Relaxed structures: F-43m SiC(110) on R-3m RbHoO2(10-14)

6 cells of SiC(110) on 3 of RbHoO2(10-14), with [1-1-1] along [20-2-1]; the film is strained by +0.9% and −3.0% in the plane and +0.7% along its normal. The learned potential PET-MAD placed the film on the substrate, for up to three pairs of terminations. DFT then relaxed up to 6 Å on each side of the interface, with the rest of the substrate held and the rest of the film rigid, and the same atoms of each slab alone.

The interface (72 C, 24 Ho, 48 O, 24 Rb and 72 Si atoms), relaxed in r2SCAN+rVV10:
240
Lattice="0 7.5995 0 -10.3366 0 0 0 0 51.2" pbc="T T F"
Rb -8.606 4.194 6.575
Rb -5.16 4.194 6.575
Rb -1.715 4.194 6.575
O -6.895 6.556 6.87
O -3.449 6.556 6.87
O -0.004 6.556 6.87
Ho -8.616 0.349 7.135
Ho -5.17 0.349 7.135
Ho -1.725 0.349 7.135
O -6.893 1.918 7.242
O -3.448 1.918 7.242
O -0.002 1.918 7.242
O -8.615 0.527 9.315
O -5.17 0.527 9.315
O -1.724 0.527 9.315
Ho -6.892 2.07 9.522
Ho -3.447 2.07 9.522
Ho -0.001 2.07 9.522
Rb -10.334 5.758 9.524
Rb -6.888 5.758 9.524
Rb -3.443 5.758 9.524
O -8.615 3.526 9.807
O -5.17 3.526 9.807
O -1.724 3.526 9.807
O -6.891 2.098 11.864
O -3.446 2.098 11.864
O 0 2.098 11.864
Ho -8.614 3.588 12.116
Ho -5.168 3.588 12.116
Ho -1.723 3.588 12.116
Rb -8.614 7.388 12.116
Rb -5.168 7.388 12.116
Rb -1.723 7.388 12.116
O -6.891 5.078 12.368
O -3.446 5.078 12.368
O 0 5.078 12.368
O -8.614 3.661 14.406
O -5.168 3.661 14.406
O -1.723 3.661 14.406
Rb -6.891 1.351 14.658
Rb -3.446 1.351 14.658
Rb 0 1.351 14.658
Ho -6.891 5.151 14.658
Ho -3.446 5.151 14.658
Ho 0 5.151 14.658
O -8.614 6.641 14.91
O -5.168 6.641 14.91
O -1.723 6.641 14.91
O -6.891 5.223 16.949
O -3.446 5.223 16.949
O 0 5.223 16.949
Rb -8.614 2.913 17.201
Rb -5.168 2.913 17.201
Rb -1.723 2.913 17.201
Ho -8.614 6.713 17.201
Ho -5.168 6.713 17.201
Ho -1.723 6.713 17.201
O -6.891 0.603 17.452
O -3.446 0.603 17.452
O 0 0.603 17.452
O -8.614 6.785 19.491
O -5.168 6.785 19.491
O -1.723 6.785 19.491
Ho -6.891 0.675 19.743
Ho -3.446 0.675 19.743
Ho 0 0.675 19.743
Rb -6.891 4.475 19.743
Rb -3.446 4.475 19.743
Rb 0 4.475 19.743
O -8.614 2.165 19.995
O -5.168 2.165 19.995
O -1.723 2.165 19.995
O -6.897 0.739 22.046
O -3.463 0.75 21.999
O -10.299 0.762 22.041
Rb -1.691 6.034 22.219
Ho -8.6 2.249 22.344
Ho -5.164 2.234 22.275
Ho -1.716 2.192 22.27
Rb -5.142 6.084 22.297
Rb -8.686 6.088 22.403
O -3.494 3.708 22.535
O -10.29 3.665 22.564
O -6.853 3.832 22.791
O -5.184 2.242 24.47
O -1.817 2.197 24.51
O -8.509 2.385 24.628
O -1.761 5.069 24.555
Ho -3.345 3.725 24.755
Ho -0.152 3.627 24.859
Rb -3.421 7.445 24.886
Rb -6.856 0.05 24.957
Ho -6.723 3.534 25.053
Rb -0.093 0.047 25.243
O -4.916 5.083 25.805
O -9.626 5.208 26.103
C -5.321 3.002 27.51
C -0.11 3.016 27.523
Si -5.298 4.863 27.457
Si -0.045 4.89 27.531
C -8.689 0.484 27.599
C -3.554 0.482 27.617
C -6.974 5.535 27.554
C -1.763 5.559 27.588
Si -8.885 2.24 27.826
Si -3.748 2.229 27.846
Si -7.169 7.245 27.946
Si -2.003 7.266 27.929
C -4.397 5.521 29.04
Si -6.118 2.362 29.087
Si -0.949 2.377 29.058
C -7.838 3.019 29.121
C -2.682 3.018 29.115
Si -7.825 4.901 29.08
Si -2.657 4.904 29.057
C -9.552 5.536 29.11
Si -9.563 7.405 29.114
Si -4.406 7.389 29.113
C -6.114 0.478 29.169
C -0.939 0.495 29.151
Si -5.241 4.886 30.633
C -8.716 0.462 30.689
C -3.548 0.451 30.683
Si -3.531 2.347 30.695
Si -8.706 2.352 30.696
C -5.267 2.993 30.661
C -0.105 3 30.655
Si -0.079 4.892 30.656
C -6.981 5.524 30.673
C -1.824 5.522 30.671
Si -6.981 7.412 30.728
Si -1.809 7.41 30.715
C -6.117 0.471 32.24
C -0.951 0.47 32.235
Si -6.106 2.362 32.22
Si -0.938 2.361 32.215
C -7.845 3 32.226
C -2.676 2.997 32.226
Si -7.829 4.889 32.219
Si -2.662 4.889 32.217
C -9.569 5.528 32.22
C -4.402 5.525 32.208
Si -9.556 7.416 32.231
Si -4.385 7.413 32.229
C -8.708 0.464 33.773
C -3.54 0.464 33.773
Si -8.694 2.353 33.773
Si -3.525 2.353 33.773
C -5.262 2.997 33.773
C -0.094 2.997 33.773
Si -5.248 4.886 33.773
Si -0.08 4.886 33.773
C -6.985 5.53 33.773
C -1.817 5.53 33.773
Si -6.971 7.42 33.773
Si -1.803 7.42 33.773
C -6.124 0.464 35.321
C -0.956 0.464 35.321
Si -6.11 2.353 35.321
Si -0.941 2.353 35.321
C -7.846 2.997 35.321
C -2.678 2.997 35.321
Si -7.832 4.886 35.321
Si -2.664 4.886 35.321
C -9.569 5.53 35.321
C -4.401 5.53 35.321
Si -9.555 7.42 35.321
Si -4.387 7.42 35.321
C -8.708 0.464 36.869
C -3.54 0.464 36.869
Si -8.694 2.353 36.869
Si -3.525 2.353 36.869
C -5.262 2.997 36.869
C -0.094 2.997 36.869
Si -5.248 4.886 36.869
Si -0.08 4.886 36.869
C -6.985 5.53 36.869
C -1.817 5.53 36.869
Si -6.971 7.42 36.869
Si -1.803 7.42 36.869
C -6.124 0.464 38.417
C -0.956 0.464 38.417
Si -6.11 2.353 38.417
Si -0.941 2.353 38.417
C -7.846 2.997 38.417
C -2.678 2.997 38.417
Si -7.832 4.886 38.417
Si -2.664 4.886 38.417
C -9.569 5.53 38.417
C -4.401 5.53 38.417
Si -9.555 7.42 38.417
Si -4.387 7.42 38.417
C -8.705 0.464 39.959
C -3.537 0.464 39.959
Si -8.692 2.352 39.963
Si -3.524 2.352 39.963
C -5.26 2.997 39.959
C -0.092 2.997 39.959
Si -5.246 4.885 39.963
Si -0.078 4.885 39.963
C -6.983 5.53 39.959
C -1.814 5.53 39.959
Si -6.969 7.418 39.963
Si -1.801 7.418 39.963
C -6.128 0.461 41.514
C -0.96 0.461 41.514
Si -6.113 2.349 41.487
Si -0.944 2.349 41.487
C -7.851 2.994 41.514
C -2.682 2.994 41.514
Si -7.835 4.883 41.487
Si -2.667 4.883 41.487
C -9.573 5.527 41.514
C -4.405 5.527 41.514
Si -9.558 7.416 41.487
Si -4.39 7.416 41.487
C -8.69 0.474 43.06
C -3.522 0.474 43.06
Si -8.694 2.352 43.1
Si -3.525 2.352 43.1
C -5.245 3.008 43.06
C -0.076 3.008 43.06
Si -5.248 4.885 43.1
Si -0.08 4.885 43.1
C -6.968 5.541 43.06
C -1.799 5.541 43.06
Si -6.971 7.418 43.1
Si -1.803 7.418 43.1
Si -6.287 2.215 44.358
Si -1.119 2.215 44.358
Si -8.01 4.748 44.358
Si -2.841 4.748 44.358
Si -9.732 7.281 44.358
Si -4.564 7.281 44.358
C -6.104 0.479 44.601
C -0.936 0.479 44.601
C -7.827 3.013 44.601
C -2.658 3.013 44.601
C -9.549 5.546 44.601
C -4.381 5.546 44.601

The strained slab of F-43m SiC(110) alone (72 C and 72 Si atoms), relaxed in r2SCAN+rVV10:
144
Lattice="0 7.5995 0 -10.3366 0 0 0 0 30.24" pbc="T T F"
C -8.693 0.505 6.596
C -3.526 0.505 6.596
C -5.248 3.038 6.596
C -0.08 3.038 6.596
C -6.971 5.571 6.596
C -1.803 5.571 6.596
Si -8.855 2.255 6.835
Si -3.686 2.255 6.835
Si -5.409 4.788 6.835
Si -0.241 4.788 6.835
Si -7.132 7.321 6.835
Si -1.964 7.321 6.835
C -6.103 0.502 8.145
C -0.934 0.502 8.145
Si -6.104 2.38 8.102
Si -0.936 2.38 8.102
C -7.825 3.035 8.146
C -2.657 3.035 8.145
Si -7.827 4.913 8.102
Si -2.659 4.913 8.102
C -9.548 5.568 8.145
C -4.38 5.568 8.145
Si -9.55 7.446 8.102
Si -4.381 7.446 8.102
C -8.709 0.48 9.698
C -3.541 0.48 9.698
Si -8.693 2.371 9.717
Si -3.525 2.371 9.716
C -5.263 3.013 9.698
C -0.095 3.013 9.699
Si -5.248 4.904 9.716
Si -0.08 4.904 9.716
C -6.987 5.546 9.698
C -1.818 5.546 9.698
Si -6.971 7.437 9.716
Si -1.803 7.438 9.716
Si -6.102 2.377 11.247
Si -0.934 2.377 11.247
Si -7.825 4.91 11.247
Si -2.656 4.911 11.247
Si -9.547 7.444 11.247
Si -4.379 7.444 11.247
C -6.116 0.487 11.252
C -0.948 0.487 11.252
C -7.839 3.02 11.252
C -2.671 3.021 11.252
C -9.562 5.554 11.252
C -4.393 5.554 11.252
C -8.703 0.486 12.798
C -3.535 0.486 12.798
Si -8.689 2.376 12.798
Si -3.521 2.376 12.798
C -5.258 3.019 12.798
C -0.089 3.019 12.798
Si -5.244 4.909 12.798
Si -0.075 4.909 12.798
C -6.981 5.553 12.798
C -1.812 5.553 12.798
Si -6.966 7.442 12.798
Si -1.798 7.442 12.798
C -6.119 0.486 14.346
C -0.951 0.486 14.346
Si -6.105 2.376 14.346
Si -0.937 2.376 14.346
C -7.842 3.019 14.346
C -2.674 3.019 14.346
Si -7.828 4.909 14.346
Si -2.659 4.909 14.346
C -9.565 5.553 14.346
C -4.396 5.553 14.346
Si -9.55 7.442 14.346
Si -4.382 7.442 14.346
C -8.703 0.486 15.894
C -3.535 0.486 15.894
Si -8.689 2.376 15.894
Si -3.521 2.376 15.894
C -5.258 3.019 15.894
C -0.089 3.019 15.894
Si -5.244 4.909 15.894
Si -0.075 4.909 15.894
C -6.981 5.553 15.894
C -1.812 5.553 15.894
Si -6.966 7.442 15.894
Si -1.798 7.442 15.894
C -6.119 0.486 17.442
C -0.951 0.486 17.442
Si -6.105 2.376 17.442
Si -0.937 2.376 17.442
C -7.842 3.019 17.442
C -2.674 3.019 17.442
Si -7.828 4.909 17.442
Si -2.659 4.909 17.442
C -9.565 5.553 17.442
C -4.396 5.553 17.442
Si -9.55 7.442 17.442
Si -4.382 7.442 17.442
C -8.701 0.486 18.985
C -3.532 0.486 18.985
Si -8.687 2.374 18.989
Si -3.519 2.374 18.989
C -5.255 3.019 18.985
C -0.087 3.019 18.985
Si -5.242 4.907 18.989
Si -0.073 4.907 18.989
C -6.978 5.552 18.985
C -1.81 5.552 18.985
Si -6.965 7.441 18.989
Si -1.796 7.441 18.989
C -6.123 0.483 20.539
C -0.955 0.483 20.539
Si -6.108 2.372 20.513
Si -0.94 2.372 20.513
C -7.846 3.016 20.539
C -2.678 3.016 20.539
Si -7.831 4.905 20.513
Si -2.663 4.905 20.513
C -9.569 5.549 20.539
C -4.4 5.549 20.539
Si -9.553 7.438 20.513
Si -4.385 7.438 20.513
C -8.686 0.497 22.086
C -3.517 0.497 22.086
Si -8.689 2.374 22.126
Si -3.521 2.374 22.126
C -5.24 3.03 22.086
C -0.072 3.03 22.086
Si -5.243 4.907 22.126
Si -0.075 4.907 22.126
C -6.963 5.563 22.086
C -1.795 5.563 22.086
Si -6.966 7.44 22.126
Si -1.798 7.44 22.126
Si -6.282 2.237 23.384
Si -1.114 2.237 23.384
Si -8.005 4.77 23.384
Si -2.837 4.77 23.384
Si -9.728 7.303 23.384
Si -4.559 7.303 23.384
C -6.099 0.502 23.627
C -0.931 0.502 23.627
C -7.822 3.035 23.627
C -2.654 3.035 23.627
C -9.545 5.568 23.627
C -4.376 5.568 23.627
